Relaxed crystal structures

TiRuGe (Ima2), relaxed in PBEsol:
{"group": "Ima2", "cell": {"a": 7.137, "b": 11.257, "c": 6.532}, "sites": [["Ti", "4b", 0.25, 0.0022, 0], ["Ti", "4b", 0.25, 0.2267, 0.3496], ["Ti", "4b", 0.25, 0.6936, 0.8837], ["Ru", "4a", 0, 0, 0.3325], ["Ru", "8c", 0.0408, 0.6257, 0.2086], ["Ge", "4b", 0.25, 0.037, 0.5908], ["Ge", "8c", 0.006, 0.6673, 0.5805]]}
